Relaxed structures: P-3m1 TiSe2(0001) on Pnma NiSi(111)

7 cells of TiSe2(0001) on 2 of NiSi(111), with [1-100] along [1-10]; the film is strained by +2.2% and −2.6% in the plane and +0.8% along its normal. The learned potential PET-MAD placed the film on the substrate, for up to three pairs of terminations. DFT then relaxed up to 6 Å on each side of the interface, with the rest of the substrate held and the rest of the film rigid, and the same atoms of each slab alone.

The interface (40 Ni, 28 Se, 40 Si and 14 Ti atoms), relaxed in r2SCAN+rVV10:
122
Lattice="6.0976 0 0 2.4637 12.4527 0 0 0 35.84" pbc="T T F"
Si 3.081 2.707 6.814
Si 7.362 8.934 6.814
Si 0.781 0.235 6.995
Ni 4.714 1.145 7.006
Si 1.303 5.717 6.983
Si 5.062 6.461 6.995
Ni 2.897 7.371 7.006
Si 5.584 11.944 6.983
Ni 3.524 4.868 7.256
Ni 7.805 11.094 7.256
Si 5.37 3.432 7.385
Si 3.553 9.659 7.385
Ni 1.428 3.71 8.123
Ni 5.708 9.936 8.123
Ni 2.388 1.226 8.443
Ni 6.668 7.452 8.443
Si 4.646 1.576 9.187
Si 2.829 7.802 9.187
Ni 0.241 0.023 9.355
Ni 4.521 6.249 9.355
Si 3.125 4.47 9.502
Si 6.778 5.456 9.537
Si 7.406 10.696 9.502
Si 4.961 11.682 9.537
Ni 5.377 3.718 9.753
Ni 3.56 9.944 9.753
Si 0.983 2.192 9.9
Si 5.264 8.418 9.9
Ni 3.217 2.489 10.673
Ni 7.498 8.715 10.673
Ni 4.185 0.007 10.907
Ni 2.368 6.234 10.907
Si 0.335 0.31 11.635
Si 4.616 6.536 11.635
Ni 6.324 5.009 11.846
Ni 4.508 11.235 11.846
Si 4.916 3.246 11.989
Si 2.475 4.249 12.049
Si 3.099 9.472 11.989
Si 6.756 10.476 12.049
Ni 1.067 2.486 12.192
Ni 5.347 8.712 12.192
Si 2.776 0.959 12.403
Si 7.056 7.185 12.403
Ni 5.027 1.253 13.11
Ni 3.212 7.488 13.127
Ni 4.179 5.003 13.41
Ni 2.385 11.237 13.38
Si 6.453 5.341 14.12
Si 4.606 11.527 14.158
Ni 6.331 9.993 14.311
Ni 2.038 3.777 14.372
Si 0.629 1.994 14.501
Si 4.258 2.985 14.483
Si 4.913 8.235 14.502
Si 2.484 9.247 14.528
Ni 2.867 1.23 14.689
Ni 7.163 7.479 14.672
Si 7.084 12.187 14.84
Si 2.789 5.972 14.918
Ni 0.784 0.044 15.743
Ni 5.046 6.258 15.687
Ni 5.926 3.803 15.763
Ni 4.166 10.007 15.901
Si 6.44 10.435 16.56
Ni 3.839 2.606 16.714
Si 2.032 4.095 16.692
Ni 2.027 8.839 16.72
Ni 4.619 0.128 17.018
Si 6.015 1.873 17.034
Si 4.173 8.025 17.019
Si 2.415 0.97 17.07
Si 6.699 7.144 17.051
Ni 2.75 6.306 17.174
Si 4.39 4.7 17.265
Si 2.644 10.919 17.487
Ni 6.477 5.065 17.845
Ni 4.86 11.392 17.868
Ni 5.854 8.946 18.054
Ni 1.517 2.616 18.391
Se 6.281 1.35 20.001
Se 3.184 3.172 20.016
Se 5.696 12.001 20.042
Se 6.081 5.013 20.08
Se 2.937 6.717 20.059
Se 2.734 10.274 20.095
Se 5.885 8.45 20.226
Ti 1.125 3.148 21.539
Ti 4.213 1.413 21.567
Ti 4.021 5.012 21.633
Ti 3.711 12.049 21.641
Ti 7.073 6.73 21.702
Ti 3.812 8.507 21.657
Ti 6.791 10.325 21.66
Se 5.16 3.2 23.045
Se 2.198 1.437 23.086
Se 2.007 4.926 23.129
Se 7.753 12.14 23.098
Se 4.966 6.752 23.152
Se 1.808 8.557 23.176
Se 4.767 10.323 23.169
Se 6.232 1.465 26.136
Se 3.1 3.244 26.136
Se 6.065 5.023 26.136
Se 2.933 6.802 26.136
Se 5.898 8.581 26.136
Se 2.765 10.36 26.136
Se 5.73 12.139 26.136
Ti 4.196 1.47 27.661
Ti 1.064 3.248 27.661
Ti 4.029 5.028 27.661
Ti 6.994 6.806 27.661
Ti 3.862 8.585 27.661
Ti 6.827 10.364 27.661
Ti 3.694 12.143 27.661
Se 2.158 1.503 29.182
Se 5.123 3.282 29.182
Se 1.991 5.061 29.182
Se 4.956 6.84 29.182
Se 1.824 8.619 29.182
Se 4.789 10.398 29.182
Se 7.754 12.177 29.182

The strained slab of P-3m1 TiSe2(0001) alone (28 Se and 14 Ti atoms), relaxed in r2SCAN+rVV10:
42
Lattice="6.0976 0 0 2.4637 12.4527 0 0 0 22.4" pbc="T T F"
Se 6.291 1.378 6.565
Se 3.159 3.157 6.565
Se 6.124 4.936 6.566
Se 2.991 6.714 6.566
Se 5.957 8.492 6.566
Se 2.824 10.272 6.565
Se 5.789 12.051 6.565
Ti 4.249 1.404 8.09
Ti 1.117 3.184 8.09
Ti 4.083 4.962 8.091
Ti 7.047 6.742 8.09
Ti 3.914 8.52 8.09
Ti 6.88 10.3 8.089
Ti 3.747 12.078 8.089
Se 2.218 1.413 9.611
Se 5.184 3.192 9.612
Se 2.051 4.971 9.611
Se 5.017 6.751 9.611
Se 1.885 8.53 9.611
Se 4.85 10.309 9.611
Se 7.814 12.088 9.611
Se 6.277 1.442 12.671
Se 3.144 3.221 12.671
Se 6.109 5 12.671
Se 2.977 6.779 12.671
Se 5.942 8.558 12.671
Se 2.81 10.337 12.671
Se 5.775 12.116 12.671
Ti 4.24 1.447 14.195
Ti 1.108 3.225 14.195
Ti 4.073 5.005 14.195
Ti 7.038 6.783 14.195
Ti 3.906 8.562 14.195
Ti 6.871 10.341 14.195
Ti 3.739 12.12 14.195
Se 2.203 1.48 15.717
Se 5.168 3.259 15.717
Se 2.035 5.038 15.717
Se 5.001 6.817 15.717
Se 1.868 8.596 15.717
Se 4.834 10.375 15.717
Se 7.799 12.154 15.717

The interface (40 Ni, 28 Se, 40 Si and 14 Ti atoms), relaxed in r2SCAN+rVV10:
122
Lattice="6.0976 0 0 2.4637 12.4527 0 0 0 35.84" pbc="T T F"
Ni 2.74 0.942 6.754
Ni 7.02 7.168 6.754
Si 4.907 1.406 7.044
Si 3.09 7.633 7.044
Si 6.986 5.046 7.23
Si 5.169 11.272 7.23
Si 3.219 4.424 7.372
Ni 4.796 6.068 7.363
Si 7.499 10.65 7.372
Ni 2.979 12.294 7.363
Ni 5.401 3.553 7.625
Ni 3.584 9.779 7.625
Si 1.106 2.139 7.7
Si 5.387 8.365 7.7
Ni 3.313 2.45 8.561
Ni 7.594 8.677 8.561
Ni 2.422 6.186 8.771
Ni 6.703 12.412 8.771
Si 0.356 0.308 9.522
Si 4.637 6.534 9.522
Ni 6.357 5 9.668
Ni 4.54 11.226 9.668
Si 4.959 3.247 9.88
Si 2.502 4.207 9.884
Si 3.142 9.473 9.88
Si 6.783 10.433 9.884
Ni 1.093 2.459 10.052
Ni 5.373 8.685 10.052
Si 2.802 0.918 10.242
Si 7.083 7.145 10.242
Ni 5.034 1.245 10.996
Ni 3.217 7.471 10.996
Ni 4.192 4.991 11.259
Ni 2.376 11.217 11.259
Si 6.433 5.287 11.967
Si 4.616 11.514 11.967
Ni 2.044 3.76 12.178
Ni 6.324 9.986 12.178
Si 0.635 1.997 12.321
Si 4.916 8.223 12.321
Si 4.292 3 12.38
Si 2.475 9.226 12.38
Ni 2.884 1.237 12.524
Ni 7.164 7.463 12.524
Si 2.776 5.936 12.735
Si 7.056 12.162 12.735
Ni 0.749 0.009 13.454
Ni 5.034 6.232 13.469
Ni 5.987 3.773 13.714
Ni 4.182 9.993 13.718
Si 2.141 4.067 14.48
Si 6.433 10.283 14.494
Ni 3.862 2.525 14.691
Ni 2.048 8.752 14.681
Si 2.462 0.728 14.829
Si 6.126 1.772 14.807
Si 6.728 6.983 14.84
Si 4.298 7.997 14.836
Ni 4.701 0.005 14.998
Ni 2.877 6.233 14.974
Si 4.574 4.701 15.247
Si 2.793 10.938 15.232
Ni 6.824 5.007 16.023
Ni 5.042 11.2 16.045
Ni 1.711 2.549 16.212
Ni 5.978 8.698 16.219
Ni 5.694 1.385 16.99
Si 3.898 2.825 17.01
Ni 3.86 7.564 17.028
Si 2.058 9.047 17.011
Si 1.795 0.566 17.315
Si 2.376 5.96 17.277
Ni 2.737 11.329 17.442
Si 6.618 12.334 17.416
Ni 4.584 5.078 17.487
Si 6.087 6.796 17.509
Si 6.26 3.453 17.674
Si 4.365 9.644 17.73
Ni 6.506 10.225 18.038
Ni 2.422 3.929 18.347
Se 0.75 3.302 20.021
Se 3.811 5.082 19.986
Se 3.958 1.369 20.117
Se 6.697 6.895 20.096
Se 3.429 12.089 20.117
Se 3.655 8.683 20.169
Se 6.569 10.375 20.269
Ti 2.966 3.202 21.549
Ti 5.809 5.105 21.645
Ti 2.665 6.823 21.598
Ti 5.944 1.32 21.655
Ti 5.641 8.584 21.781
Ti 2.546 10.332 21.775
Ti 5.409 12.153 21.751
Se 1.767 4.961 23.045
Se 1.9 1.521 23.127
Se 4.914 3.22 23.075
Se 4.669 6.732 23.161
Se 7.704 8.513 23.219
Se 7.502 12.121 23.234
Se 4.565 10.335 23.283
Se 3.952 1.387 26.185
Se 0.82 3.166 26.185
Se 3.785 4.945 26.185
Se 6.75 6.724 26.185
Se 3.618 8.503 26.185
Se 6.583 10.282 26.185
Se 3.451 12.061 26.185
Ti 5.988 1.383 27.709
Ti 2.856 3.162 27.709
Ti 5.821 4.941 27.709
Ti 2.689 6.72 27.709
Ti 5.654 8.498 27.709
Ti 2.521 10.277 27.709
Ti 5.487 12.056 27.709
Se 1.928 1.349 29.23
Se 4.894 3.128 29.23
Se 1.761 4.907 29.23
Se 4.726 6.686 29.23
Se 7.692 8.465 29.23
Se 4.559 10.244 29.23
Se 7.524 12.023 29.23

The interface (40 Ni, 28 Se, 40 Si and 14 Ti atoms), relaxed in r2SCAN+rVV10:
122
Lattice="6.0976 0 0 2.4637 12.4527 0 0 0 35.84" pbc="T T F"
Ni 1.601 3.507 6.584
Ni 5.882 9.733 6.584
Ni 2.669 1.095 6.981
Ni 6.949 7.321 6.981
Si 4.823 1.474 7.344
Si 3.006 7.7 7.344
Si 6.86 5.252 7.644
Si 5.043 11.479 7.644
Si 3.239 4.412 7.698
Ni 4.702 6.112 7.712
Si 7.52 10.638 7.698
Ni 2.885 12.338 7.712
Ni 5.396 3.598 8
Ni 3.579 9.825 8
Si 1.026 2.068 8.136
Si 5.306 8.295 8.136
Ni 3.312 2.448 8.937
Ni 7.593 8.675 8.937
Ni 2.393 6.184 9.065
Ni 6.674 12.41 9.065
Si 0.337 0.284 9.902
Si 4.617 6.51 9.902
Ni 6.358 5.004 10.041
Ni 4.541 11.231 10.041
Si 4.96 3.248 10.237
Si 2.504 4.221 10.23
Si 3.143 9.474 10.237
Si 6.785 10.447 10.23
Ni 1.095 2.46 10.41
Ni 5.375 8.687 10.41
Si 2.808 0.916 10.6
Si 7.089 7.143 10.6
Ni 5.029 1.247 11.356
Ni 3.212 7.473 11.356
Ni 4.19 4.987 11.624
Ni 2.373 11.213 11.624
Si 6.433 5.287 12.329
Si 4.616 11.514 12.329
Ni 2.044 3.76 12.54
Ni 6.324 9.986 12.54
Si 0.635 1.997 12.684
Si 4.292 3 12.743
Si 4.916 8.223 12.684
Si 2.475 9.226 12.743
Ni 2.884 1.237 12.886
Ni 7.164 7.463 12.886
Si 2.773 5.931 13.114
Si 7.031 12.135 13.052
Ni 0.73 0.006 13.806
Ni 5.035 6.242 13.815
Ni 6.017 3.771 14.058
Ni 4.156 10.008 14.103
Si 2.128 4.061 14.877
Si 6.414 10.271 14.879
Ni 3.841 2.513 14.991
Ni 2.069 8.765 15.122
Si 2.406 0.759 15.2
Si 6.103 1.769 15.169
Si 6.748 6.973 15.201
Si 4.331 8.011 15.204
Ni 4.648 0.035 15.253
Ni 2.893 6.227 15.378
Si 4.578 4.671 15.503
Si 2.748 10.982 15.645
Ni 6.843 5.007 16.436
Ni 5.035 11.264 16.452
Ni 1.668 2.526 16.615
Ni 6.054 8.731 16.639
Ni 5.643 1.327 17.318
Si 3.81 2.842 17.312
Ni 3.882 7.617 17.388
Si 2.082 9.111 17.494
Si 6.831 12.005 17.513
Ni 4.521 5.108 17.639
Si 2.403 5.968 17.749
Si 1.824 0.638 17.804
Si 6.094 6.77 17.819
Ni 2.841 11.321 17.923
Si 6.077 3.425 17.975
Si 4.518 9.691 18.049
Se 2.78 1.099 20.19
Se 5.857 2.972 20.308
Se 2.635 4.796 20.265
Se 5.65 6.492 20.326
Se 5.397 9.969 20.289
Se 2.385 11.718 20.303
Se 2.447 8.268 20.393
Ti 0.84 1.064 21.844
Ti 3.674 3.006 21.754
Ti 6.396 11.846 21.782
Ti 6.761 4.805 21.89
Ti 3.577 6.526 21.902
Ti 6.561 8.246 21.924
Ti 3.362 9.992 21.96
Se 4.837 1.224 23.21
Se 1.721 2.948 23.303
Se 4.669 4.709 23.316
Se 1.561 6.524 23.443
Se 4.513 8.299 23.426
Se 7.421 10.119 23.385
Se 4.386 11.857 23.354
Se 2.802 1.237 26.362
Se 5.768 3.016 26.362
Se 2.635 4.795 26.362
Se 5.6 6.574 26.362
Se 2.468 8.353 26.362
Se 5.433 10.132 26.362
Se 8.398 11.911 26.362
Ti 0.766 1.241 27.886
Ti 3.732 3.02 27.886
Ti 6.697 4.799 27.886
Ti 3.564 6.578 27.886
Ti 6.529 8.357 27.886
Ti 3.397 10.136 27.886
Ti 6.362 11.915 27.886
Se 4.826 1.275 29.408
Se 1.694 3.054 29.408
Se 4.659 4.833 29.408
Se 1.526 6.612 29.408
Se 4.492 8.391 29.408
Se 7.457 10.17 29.408
Se 4.325 11.949 29.408
